Relaxed structures from a DFT study of a Si dangling bond (backed by three O) near the interface of SiO2 on Si(111) (model 2)

They can include metastable forms and reference structures, such as a clean host or a free molecule. Learned potentials proposed many of the starting structures, and made any amorphous part.

A periodic cell (H3O84Si183, charge -1), relaxed in r2SCAN:
270
Lattice="11.5491 0 0 0 13.3358 0 0.6041 -0.0856 30.1759" pbc="T T T"
Si 4.119 -0.002 0.742
Si 2.176 3.242 0.79
Si 4.001 6.666 0.825
Si 5.973 9.887 0.835
Si 0.047 0.014 0.859
Si 9.831 3.315 0.917
Si 0.192 6.858 0.885
Si 6.022 3.295 0.976
Si 7.863 6.617 1.006
Si 2.004 9.968 0.962
Si 7.832 0.009 1.133
Si 9.942 9.931 1.054
Si 2.068 5.524 1.516
Si 2.09 12.263 1.468
Si 9.858 5.571 1.625
Si 3.999 8.876 1.626
Si 0.216 2.215 1.651
Si 4.077 2.177 1.67
Si 5.908 5.531 1.691
Si 7.918 8.859 1.696
Si 5.916 12.125 1.686
Si 7.927 2.241 1.838
Si 9.779 12.176 1.76
Si 0.22 8.886 2.059
Si 2.094 5.522 3.936
Si 2.103 12.227 3.907
Si 0.202 2.205 4.021
Si 4.044 2.182 4.03
Si 5.93 5.54 4.044
Si 9.834 5.546 4.009
Si 4.025 8.876 4.006
Si 5.926 12.165 4.044
Si 7.895 8.876 4.056
Si 9.8 12.194 4.099
Si 7.894 2.22 4.153
Si 0.199 8.867 4.323
Si 2.114 1.075 4.808
Si 5.953 1.064 4.837
Si 0.192 4.425 4.81
Si 4.006 4.417 4.802
Si 7.885 4.464 4.84
Si 5.948 7.768 4.817
Si 3.985 11.095 4.805
Si 9.831 1.092 4.857
Si 2.151 7.711 4.857
Si 9.781 7.735 4.898
Si 0.209 11.143 4.867
Si 7.864 11.087 4.852
Si 2.116 1.073 7.181
Si 5.953 1.07 7.193
Si 9.824 1.085 7.21
Si 0.196 4.418 7.176
Si 4.022 4.42 7.172
Si 7.885 4.446 7.196
Si 2.138 7.732 7.205
Si 9.791 7.741 7.24
Si 5.951 7.765 7.183
Si 0.202 11.123 7.213
Si 4.015 11.096 7.172
Si 7.877 11.089 7.199
Si 0.194 -0.011 8.019
Si 2.111 3.294 7.972
Si 5.954 3.305 7.95
Si 9.809 3.315 7.967
Si 0.193 6.637 7.975
Si 4.046 6.635 7.996
Si 7.856 6.652 8.015
Si 2.11 9.973 7.969
Si 5.943 9.988 7.969
Si 9.814 9.988 7.969
Si 4.032 13.304 8.002
Si 7.883 13.308 7.984
Si 2.12 3.286 10.336
Si 5.961 3.301 10.315
Si 9.813 3.303 10.324
Si 11.745 6.639 10.33
Si 4.034 6.652 10.348
Si 2.116 9.985 10.32
Si 5.961 9.99 10.328
Si 9.82 9.987 10.327
Si 7.88 13.298 10.344
Si 11.74 -0.027 10.369
Si 7.861 6.649 10.363
Si 4.045 13.301 10.373
Si 4.052 2.194 11.149
Si 7.884 2.186 11.111
Si 11.731 2.192 11.133
Si 2.115 5.509 11.109
Si 5.931 5.515 11.122
Si 9.804 5.531 11.085
Si 4.036 8.894 11.118
Si 7.889 8.885 11.117
Si 11.745 8.871 11.102
Si 9.802 12.202 11.144
Si 2.113 12.194 11.152
Si 5.966 12.188 11.182
Si 9.801 5.528 13.425
Si 4.074 2.192 13.522
Si 7.891 2.18 13.469
Si 11.732 2.179 13.488
Si 2.112 5.5 13.46
Si 5.906 5.519 13.467
Si 4.038 8.93 13.471
Si 7.905 8.88 13.473
Si 11.764 8.876 13.451
Si 2.114 12.194 13.513
Si 9.798 12.199 13.507
Si 5.975 12.171 13.567
Si 7.856 4.423 14.168
Si 11.708 4.405 14.213
Si 2.148 7.736 14.181
Si 9.84 7.749 14.195
Si 5.947 7.765 14.169
Si 2.13 1.092 14.258
Si 6 1.062 14.332
Si 9.803 1.085 14.317
Si 11.72 11.091 14.283
Si 4.003 4.403 14.354
Si 4.014 11.131 14.405
Si 7.916 11.065 14.377
Si 11.674 4.395 16.549
Si 7.811 4.453 16.487
Si 2.193 7.73 16.502
Si 9.909 7.717 16.528
Si 5.959 7.795 16.488
Si 2.145 1.094 16.608
Si 11.726 11.08 16.64
Si 6.059 1.048 16.709
Si 9.79 1.088 16.702
Si 3.98 4.386 16.756
Si 7.963 10.988 16.772
Si 3.982 11.155 16.819
Si 7.9 6.691 17.179
Si 11.847 6.596 17.279
Si 11.769 0.001 17.379
Si 1.962 3.279 17.447
Si 5.977 3.302 17.4
Si 9.68 3.381 17.354
Si 4.108 6.662 17.398
Si 2.035 9.888 17.405
Si 5.935 9.973 17.37
Si 9.919 9.834 17.533
Si 4.076 0.136 17.569
Si 7.951 13.198 17.59
O 7.845 6.732 18.813
H 6.108 3.361 18.886
O 1.638 9.49 18.944
O 11.828 0.159 19.019
O 9.431 3.638 18.974
O 4.255 6.811 19.038
O 4.198 0.691 19.138
O 1.641 3.213 19.071
Si 0.533 6.636 19.608
Si 5.535 9.762 19.65
Si 10.155 9.08 19.821
O 2.139 11.77 19.752
O 3.96 9.846 19.861
Si 8.246 -0.052 19.979
O 9.024 1.332 20.141
Si 7.559 7.583 20.138
O 10.946 7.683 20.084
O 1.963 7.103 20.207
O 6.149 8.351 20.184
O 11.828 5.155 20.26
O 8.65 8.756 20.343
Si 1.196 12.963 20.253
Si 9.521 2.826 20.369
Si 0.822 3.625 20.41
Si 2.349 10.156 20.371
Si 3.495 6.691 20.458
O 6.283 10.94 20.488
Si 3.798 0.682 20.719
O 9.144 12.141 20.712
O 2.19 0.77 20.843
O 11.082 2.725 20.763
O 10.8 10.182 20.804
O 6.872 0.072 20.852
O 3.572 5.126 20.879
O 7.557 6.445 21.272
O 4.387 12.641 21.333
Si 5.935 12.209 21.412
O 11.693 12.597 21.421
O 8.59 3.486 21.511
Si 10.447 11.585 21.504
O 4.453 1.864 21.628
O 1.806 3.409 21.678
O 4.094 7.46 21.748
Si 2.847 4.522 22.19
O 1.89 5.681 22.848
Si 7.572 6.471 22.871
Si 4.885 2.534 23.043
O 6.502 2.718 23.036
Si 7.936 3.474 22.992
O 5.084 9.5 23.018
O 6.233 11.897 22.965
Si 4.813 7.909 23.108
O 10.204 11.349 23.083
O 4.004 3.915 23.153
O 8.917 7.248 23.297
O 6.224 7.174 23.395
O 7.632 4.982 23.463
O 11.042 4.575 23.648
Si 0.686 5.656 23.921
Si 5.912 10.601 23.86
O 9.053 2.866 24.024
O 11.453 7.083 24.144
O 7.346 9.968 24.251
O 4.524 1.695 24.385
O 3.908 7.566 24.419
Si 10.466 3.403 24.631
Si 9.898 7.415 24.554
Si 10.683 11.599 24.6
O 11.609 2.272 24.701
O 11.344 13.06 24.789
O 9.611 8.883 25.147
O 11.801 10.541 25.131
O 5.021 11.037 25.135
O 2.252 0.798 25.27
O 1.455 5.133 25.253
Si 0.638 0.954 25.422
Si 8.46 9.991 25.404
O 9.305 11.381 25.468
Si 3.704 1.377 25.743
O 9.433 6.401 25.727
Si 3.907 7.539 26.033
O 10.243 3.983 26.151
O 2.597 10.775 26.233
Si 4.178 10.524 26.417
Si 1.031 10.556 26.546
O 4.612 0.375 26.647
O 2.413 7.195 26.555
O 4.403 8.946 26.639
O 3.445 2.675 26.684
Si 1.584 5.818 26.705
O 4.898 6.423 26.653
Si 10.173 5.465 26.804
O 7.586 9.741 26.752
O 11.898 1.039 27.015
O 11.62 6.066 27.187
O 0.741 9.203 27.41
O 12.041 11.784 27.441
O 6.974 12.778 27.57
O 2.34 4.832 27.718
O 4.744 11.333 27.696
O 9.745 13.098 27.662
Si 5.347 12.835 27.797
Si 11.346 13.159 27.922
Si 3.407 3.646 27.965
Si 5.309 5.885 28.119
O 4.878 4.318 28.184
O 9.345 5.514 28.194
O 6.888 6.107 28.291
Si 7.882 9.594 28.332
Si 8.393 12.557 28.354
O 8.655 8.158 28.46
O 8.652 10.979 28.723
Si 8.317 6.6 28.875
H 9.852 3.749 28.986
Si 0.791 8.955 29.007
O 4.975 0.05 29.28
O 2.938 2.909 29.328
O 4.574 6.665 29.34
O 6.609 9.566 29.35
O 11.801 0.053 29.444
O 10.404 3.104 29.447
O 0.79 7.385 29.495
O 2.174 9.649 29.546
O 11.027 9.69 29.645
O 8.268 0.101 29.69
H 6.74 3.165 29.668

A periodic cell (H3O84Si183, charge -1), relaxed in r2SCAN:
270
Lattice="11.5491 0 0 0 13.3358 0 0.6041 -0.0856 30.1759" pbc="T T T"
Si 4.12 0.001 0.734
Si 2.174 3.243 0.794
Si 4.004 6.662 0.827
Si 5.97 9.886 0.835
Si 0.051 0.012 0.854
Si 9.832 3.312 0.912
Si 0.192 6.856 0.882
Si 6.022 3.295 0.969
Si 7.865 6.617 1.009
Si 9.941 9.931 1.046
Si 2.003 9.966 0.954
Si 7.831 0.008 1.128
Si 2.068 5.524 1.516
Si 2.093 12.261 1.46
Si 0.216 2.213 1.646
Si 9.86 5.568 1.622
Si 3.996 8.874 1.623
Si 4.077 2.177 1.665
Si 5.911 5.529 1.691
Si 7.917 8.86 1.691
Si 5.914 12.126 1.679
Si 7.926 2.241 1.831
Si 9.779 12.176 1.75
Si 0.219 8.887 2.052
Si 2.095 5.522 3.934
Si 2.103 12.226 3.898
Si 0.203 2.205 4.013
Si 4.043 2.181 4.022
Si 5.93 5.539 4.042
Si 9.835 5.546 4.005
Si 4.024 8.876 4.002
Si 7.894 8.877 4.05
Si 5.923 12.167 4.037
Si 7.894 2.222 4.144
Si 9.799 12.195 4.089
Si 0.198 8.868 4.316
Si 2.113 1.073 4.799
Si 5.952 1.067 4.829
Si 9.832 1.095 4.842
Si 0.193 4.423 4.803
Si 4.006 4.414 4.795
Si 7.885 4.464 4.836
Si 5.947 7.768 4.81
Si 3.984 11.096 4.798
Si 7.862 11.089 4.843
Si 2.15 7.712 4.852
Si 9.78 7.735 4.89
Si 0.208 11.144 4.859
Si 2.115 1.068 7.171
Si 5.952 1.073 7.182
Si 9.825 1.089 7.19
Si 0.196 4.416 7.167
Si 4.023 4.416 7.164
Si 7.884 4.447 7.191
Si 2.137 7.733 7.199
Si 9.788 7.742 7.232
Si 5.95 7.766 7.175
Si 0.2 11.124 7.204
Si 4.014 11.097 7.164
Si 7.875 11.092 7.188
Si 5.955 3.306 7.949
Si 0.188 -0.009 8.008
Si 7.886 -0.018 7.958
Si 2.111 3.288 7.96
Si 9.809 3.315 7.957
Si 0.191 6.635 7.962
Si 4.045 6.63 7.983
Si 7.854 6.654 8.009
Si 2.109 9.975 7.96
Si 5.942 9.99 7.96
Si 9.81 9.99 7.958
Si 4.032 13.306 7.995
Si 7.878 -0.027 10.31
Si 2.119 3.276 10.322
Si 5.963 3.303 10.317
Si 9.811 3.305 10.315
Si 11.742 6.635 10.313
Si 4.032 6.651 10.332
Si 2.118 9.989 10.309
Si 5.955 9.995 10.317
Si 9.812 9.99 10.315
Si 11.734 -0.03 10.357
Si 7.857 6.652 10.359
Si 4.046 13.3 10.364
Si 4.053 2.193 11.143
Si 7.89 2.185 11.109
Si 11.725 2.189 11.121
Si 2.113 5.498 11.082
Si 5.927 5.519 11.119
Si 9.801 5.533 11.075
Si 4.033 8.888 11.106
Si 7.881 8.89 11.108
Si 11.742 8.869 11.071
Si 2.109 12.199 11.143
Si 9.786 12.209 11.125
Si 5.98 12.199 11.158
Si 2.111 5.488 13.429
Si 9.796 5.53 13.417
Si 11.757 8.869 13.415
Si 4.075 2.193 13.519
Si 7.899 2.176 13.475
Si 11.732 2.174 13.477
Si 5.904 5.53 13.467
Si 7.893 8.887 13.466
Si 4.036 8.979 13.452
Si 2.159 12.175 13.498
Si 5.952 12.17 13.528
Si 9.771 12.199 13.489
Si 2.155 7.729 14.105
Si 2.13 1.081 14.23
Si 7.853 4.426 14.163
Si 11.703 4.403 14.201
Si 5.927 7.786 14.154
Si 9.833 7.756 14.175
Si 11.714 11.099 14.19
Si 6.002 1.054 14.311
Si 9.815 1.074 14.332
Si 4.001 4.409 14.346
Si 7.882 11.07 14.374
Si 4.045 11.147 14.469
Si 2.172 7.635 16.416
Si 11.648 4.38 16.541
Si 7.811 4.468 16.485
Si 9.901 7.735 16.51
Si 5.938 7.816 16.478
Si 11.646 11.072 16.525
Si 2.147 1.114 16.576
Si 6.076 1.07 16.688
Si 9.822 1.054 16.737
Si 3.971 4.389 16.756
Si 7.89 10.982 16.788
Si 1.95 9.821 17.13
Si 7.894 6.715 17.166
Si 3.876 11.206 17.203
Si 11.821 6.582 17.259
Si 1.947 3.285 17.433
Si 5.978 3.318 17.39
Si 9.666 3.357 17.354
Si 4.107 6.668 17.39
Si 11.831 13.275 17.377
Si 9.881 9.856 17.513
Si 5.869 9.956 17.462
Si 4.085 0.221 17.564
Si 7.945 13.198 17.589
O 7.862 6.781 18.802
O 1.763 9.616 18.782
H 6.109 3.366 18.877
O 9.411 3.607 18.978
O 4.257 6.893 19.031
O 0.474 13.21 19.015
O 4.142 0.811 19.134
O 1.63 3.204 19.061
Si 2.92 10.617 19.402
Si 0.555 6.674 19.585
Si 10.195 9.14 19.807
Si 5.612 9.697 19.765
Si 8.256 13.274 19.972
O 10.979 7.737 20.052
O 9.121 1.274 20.15
O 1.964 7.207 20.186
Si 7.649 7.578 20.167
O 4.03 9.707 20.194
O 11.873 5.195 20.252
O 6.223 8.309 20.337
O 8.7 8.793 20.35
Si 9.534 2.8 20.37
Si 0.837 3.654 20.4
Si 3.484 6.752 20.446
O 2.07 11.553 20.42
Si 1.189 12.901 20.43
O 6.323 10.947 20.522
Si 3.807 0.736 20.72
O 9.092 12.083 20.712
O 11.096 2.762 20.767
O 3.529 5.174 20.831
O 10.87 10.237 20.794
O 6.898 0.102 20.866
O 2.196 0.742 20.893
O 7.715 6.408 21.265
O 4.423 12.674 21.263
Si 5.962 12.236 21.418
O 8.577 3.423 21.511
Si 10.403 11.597 21.527
O 11.554 12.729 21.504
O 4.456 1.896 21.646
O 1.826 3.428 21.665
O 4.071 7.453 21.78
Si 2.85 4.563 22.166
O 1.883 5.704 22.84
Si 7.634 6.459 22.863
Si 7.953 3.458 23.003
O 5.11 9.493 23.027
O 6.205 11.923 22.98
Si 4.885 2.579 23.056
O 6.502 2.737 23.067
O 4.025 3.976 23.122
Si 4.849 7.899 23.105
O 10.177 11.305 23.1
O 6.261 7.151 23.33
O 8.943 7.273 23.324
O 7.691 4.977 23.466
O 11.048 4.582 23.657
Si 0.694 5.662 23.93
Si 5.921 10.608 23.867
O 9.072 2.85 24.031
O 11.469 7.091 24.171
O 7.365 9.993 24.248
O 4.498 1.744 24.39
O 3.966 7.558 24.431
Si 10.481 3.401 24.637
Si 9.915 7.425 24.586
Si 10.678 11.593 24.608
O 11.625 2.271 24.697
O 11.342 13.056 24.77
O 11.808 10.539 25.121
O 5.024 11.03 25.14
O 1.476 5.131 25.25
O 9.619 8.89 25.182
O 2.253 0.781 25.267
Si 0.639 0.945 25.415
Si 8.463 9.997 25.419
O 9.311 11.385 25.491
Si 3.695 1.382 25.747
O 9.441 6.4 25.742
Si 3.936 7.535 26.044
O 10.258 3.981 26.156
O 2.601 10.755 26.224
Si 4.182 10.519 26.425
O 2.432 7.197 26.543
Si 1.034 10.547 26.543
O 4.622 0.382 26.632
O 3.42 2.669 26.694
Si 1.602 5.822 26.702
O 4.919 6.415 26.662
O 4.421 8.944 26.654
Si 10.188 5.462 26.813
O 7.571 9.741 26.752
O 11.893 1.031 27.005
O 11.636 6.07 27.178
O 0.738 9.196 27.403
O 12.044 11.781 27.428
O 6.974 12.775 27.561
O 2.352 4.842 27.722
O 4.736 11.344 27.697
O 9.747 13.091 27.663
Si 5.348 12.842 27.791
Si 11.348 13.153 27.919
Si 3.404 3.644 27.973
Si 5.323 5.867 28.127
O 4.883 4.302 28.182
O 9.366 5.515 28.205
O 6.904 6.077 28.296
Si 7.874 9.588 28.333
Si 8.391 12.553 28.351
O 8.646 8.152 28.453
O 8.647 10.973 28.717
Si 8.324 6.593 28.88
H 9.852 3.744 28.983
Si 0.788 8.951 29.002
O 4.976 0.063 29.27
O 2.929 2.91 29.332
O 4.586 6.654 29.34
O 6.601 9.563 29.348
O 11.811 0.048 29.436
O 10.408 3.1 29.44
O 0.79 7.381 29.489
O 2.172 9.647 29.535
O 11.024 9.687 29.635
O 8.262 0.099 29.683
H 6.739 3.168 29.661

A periodic cell (H3O84Si183, net moment 1 μB), relaxed in r2SCAN:
270
Lattice="11.5491 0 0 0 13.3358 0 0.6041 -0.0856 30.1759" pbc="T T T"
Si 4.117 0.002 0.736
Si 2.171 3.242 0.794
Si 4.002 6.661 0.825
Si 5.967 9.885 0.838
Si 0.048 0.011 0.857
Si 9.829 3.31 0.915
Si 0.189 6.854 0.885
Si 6.02 3.293 0.974
Si 7.862 6.616 1.01
Si 2.002 9.965 0.958
Si 7.829 0.008 1.132
Si 9.938 9.93 1.051
Si 2.066 5.523 1.515
Si 2.09 12.26 1.461
Si 0.213 2.211 1.649
Si 9.856 5.566 1.621
Si 3.994 8.871 1.623
Si 4.074 2.177 1.667
Si 5.908 5.528 1.691
Si 7.914 8.858 1.693
Si 5.912 12.125 1.68
Si 7.924 2.239 1.836
Si 9.777 12.175 1.754
Si 0.217 8.885 2.055
Si 2.091 5.52 3.934
Si 2.1 12.224 3.898
Si 0.198 2.201 4.017
Si 4.039 2.18 4.026
Si 5.927 5.537 4.042
Si 9.831 5.543 4.004
Si 4.02 8.872 4.002
Si 5.92 12.165 4.037
Si 7.891 8.875 4.052
Si 9.796 12.192 4.092
Si 7.89 2.219 4.15
Si 0.194 8.865 4.319
Si 2.109 1.07 4.799
Si 5.947 1.063 4.83
Si 0.189 4.421 4.803
Si 4.003 4.414 4.797
Si 7.882 4.462 4.835
Si 5.943 7.766 4.81
Si 3.981 11.093 4.796
Si 7.858 11.087 4.843
Si 9.826 1.089 4.851
Si 2.147 7.709 4.851
Si 9.776 7.732 4.889
Si 0.205 11.141 4.859
Si 2.11 1.065 7.171
Si 5.946 1.07 7.184
Si 9.818 1.082 7.204
Si 0.191 4.412 7.167
Si 4.018 4.416 7.167
Si 7.88 4.444 7.191
Si 2.133 7.729 7.199
Si 9.784 7.738 7.231
Si 5.946 7.763 7.176
Si 0.197 11.121 7.205
Si 4.011 11.094 7.162
Si 7.87 11.089 7.188
Si 5.951 3.303 7.947
Si 0.187 -0.015 8.012
Si 2.106 3.285 7.957
Si 9.804 3.312 7.959
Si 0.186 6.631 7.96
Si 4.041 6.632 7.987
Si 7.85 6.65 8.007
Si 2.105 9.971 7.957
Si 5.938 9.987 7.958
Si 9.806 9.986 7.954
Si 4.027 13.302 7.993
Si 7.873 13.309 7.971
Si 2.115 3.272 10.318
Si 5.958 3.3 10.313
Si 9.805 3.301 10.315
Si 4.028 6.648 10.339
Si 11.737 6.629 10.311
Si 2.112 9.984 10.307
Si 5.954 9.99 10.317
Si 9.807 9.986 10.31
Si 7.864 13.303 10.328
Si 7.854 6.647 10.356
Si 4.039 13.3 10.364
Si 11.73 13.304 10.363
Si 4.049 2.192 11.142
Si 7.881 2.184 11.111
Si 11.722 2.189 11.122
Si 2.108 5.492 11.078
Si 5.925 5.514 11.118
Si 9.796 5.528 11.076
Si 4.03 8.892 11.105
Si 7.88 8.884 11.105
Si 11.736 8.865 11.067
Si 2.109 12.192 11.141
Si 9.781 12.203 11.12
Si 5.957 12.187 11.174
Si 2.106 5.47 13.422
Si 9.793 5.525 13.416
Si 11.75 8.866 13.408
Si 4.073 2.194 13.516
Si 7.894 2.179 13.475
Si 11.723 2.177 13.477
Si 5.903 5.519 13.465
Si 4.034 8.935 13.459
Si 7.895 8.882 13.461
Si 2.116 12.192 13.503
Si 9.762 12.206 13.479
Si 5.96 12.172 13.562
Si 2.139 7.708 14.098
Si 2.124 1.094 14.237
Si 7.851 4.424 14.173
Si 11.698 4.402 14.206
Si 5.94 7.768 14.161
Si 9.833 7.75 14.173
Si 11.69 11.094 14.195
Si 5.997 1.063 14.327
Si 9.806 1.078 14.328
Si 4 4.406 14.351
Si 4.009 11.129 14.419
Si 7.894 11.061 14.374
Si 2.185 7.616 16.403
Si 11.657 4.386 16.545
Si 7.813 4.461 16.494
Si 9.908 7.731 16.505
Si 5.958 7.798 16.483
Si 11.645 11.094 16.531
Si 2.142 1.122 16.582
Si 6.079 1.068 16.704
Si 9.811 1.071 16.727
Si 3.977 4.388 16.761
Si 7.927 10.996 16.778
Si 3.923 11.19 16.983
Si 1.942 9.81 17.086
Si 7.912 6.705 17.178
Si 11.825 6.588 17.27
Si 11.812 -0.029 17.375
Si 1.954 3.294 17.446
Si 5.978 3.316 17.41
Si 9.675 3.369 17.366
Si 4.119 6.666 17.398
Si 5.907 9.96 17.415
Si 9.894 9.844 17.522
Si 4.079 0.211 17.557
Si 7.952 13.203 17.602
O 1.754 9.588 18.741
O 7.897 6.789 18.811
H 6.102 3.364 18.897
O 0.426 -0.042 19.016
O 9.422 3.619 18.986
O 4.25 6.899 19.033
O 4.141 0.742 19.138
O 1.638 3.208 19.07
Si 2.882 10.599 19.335
Si 0.556 6.675 19.597
Si 5.648 9.736 19.717
Si 10.194 9.139 19.821
Si 8.266 -0.052 19.986
O 9.123 1.287 20.148
O 10.977 7.736 20.058
O 4.049 9.779 20.093
O 1.964 7.219 20.189
Si 7.65 7.59 20.17
O 11.878 5.197 20.256
O 6.223 8.335 20.278
O 2.091 11.627 20.273
Si 9.54 2.811 20.381
Si 0.845 3.656 20.413
O 8.7 8.805 20.369
Si 1.179 12.957 20.401
Si 3.484 6.757 20.454
O 6.335 10.974 20.501
Si 3.815 0.727 20.734
O 9.111 12.096 20.717
O 11.104 2.763 20.772
O 3.538 5.185 20.846
O 10.887 10.243 20.783
O 6.904 0.113 20.872
O 2.203 0.764 20.895
O 7.682 6.427 21.27
O 4.426 12.669 21.29
Si 5.973 12.245 21.429
O 8.582 3.436 21.516
Si 10.42 11.597 21.533
O 11.59 12.711 21.501
O 4.469 1.899 21.636
O 1.836 3.432 21.671
O 4.076 7.498 21.761
Si 2.857 4.567 22.18
O 1.888 5.71 22.844
Si 7.622 6.468 22.872
Si 7.954 3.464 23.01
O 5.111 9.511 23.015
O 6.234 11.919 22.981
Si 4.892 2.576 23.059
O 6.509 2.731 23.066
O 4.036 3.974 23.124
Si 4.842 7.918 23.108
O 10.193 11.303 23.098
O 6.25 7.164 23.335
O 8.939 7.272 23.322
O 7.674 4.982 23.464
O 11.056 4.581 23.657
Si 0.696 5.665 23.935
Si 5.927 10.611 23.874
O 9.075 2.86 24.034
O 11.467 7.093 24.165
O 7.364 9.981 24.254
O 4.496 1.736 24.384
O 3.954 7.574 24.425
Si 10.487 3.403 24.642
Si 9.913 7.423 24.586
Si 10.682 11.592 24.614
O 11.626 2.269 24.695
O 11.343 13.056 24.769
O 11.81 10.537 25.126
O 5.023 11.037 25.138
O 9.619 8.887 25.183
O 2.254 0.78 25.269
O 1.48 5.137 25.252
Si 0.639 0.945 25.419
Si 8.463 9.993 25.425
O 9.309 11.384 25.485
Si 3.695 1.383 25.749
O 9.441 6.394 25.738
Si 3.934 7.54 26.043
O 10.266 3.982 26.16
O 2.603 10.754 26.225
Si 4.184 10.523 26.427
O 2.432 7.203 26.544
Si 1.036 10.547 26.548
O 4.624 0.386 26.634
O 4.428 8.948 26.649
O 3.42 2.673 26.69
Si 1.603 5.827 26.706
O 4.917 6.417 26.656
Si 10.189 5.464 26.816
O 7.573 9.744 26.758
O 11.891 1.032 27.007
O 11.636 6.077 27.177
O 0.738 9.196 27.407
O 12.047 11.783 27.43
O 6.975 12.778 27.566
O 2.352 4.845 27.725
O 4.738 11.347 27.697
O 9.747 13.088 27.664
Si 5.35 12.846 27.794
Si 11.347 13.153 27.922
Si 3.405 3.646 27.972
Si 5.322 5.87 28.122
O 4.884 4.304 28.179
O 9.366 5.518 28.206
O 6.903 6.082 28.291
Si 7.874 9.591 28.339
Si 8.391 12.555 28.356
O 8.647 8.155 28.458
O 8.645 10.976 28.726
Si 8.322 6.595 28.88
H 9.847 3.732 28.982
Si 0.786 8.95 29.007
O 4.973 0.064 29.274
O 2.93 2.911 29.332
O 4.585 6.654 29.339
O 11.809 0.047 29.44
O 10.404 3.093 29.444
O 6.599 9.563 29.352
O 0.787 7.38 29.493
O 2.171 9.646 29.541
O 11.022 9.687 29.641
O 8.266 0.103 29.688
H 6.738 3.163 29.666
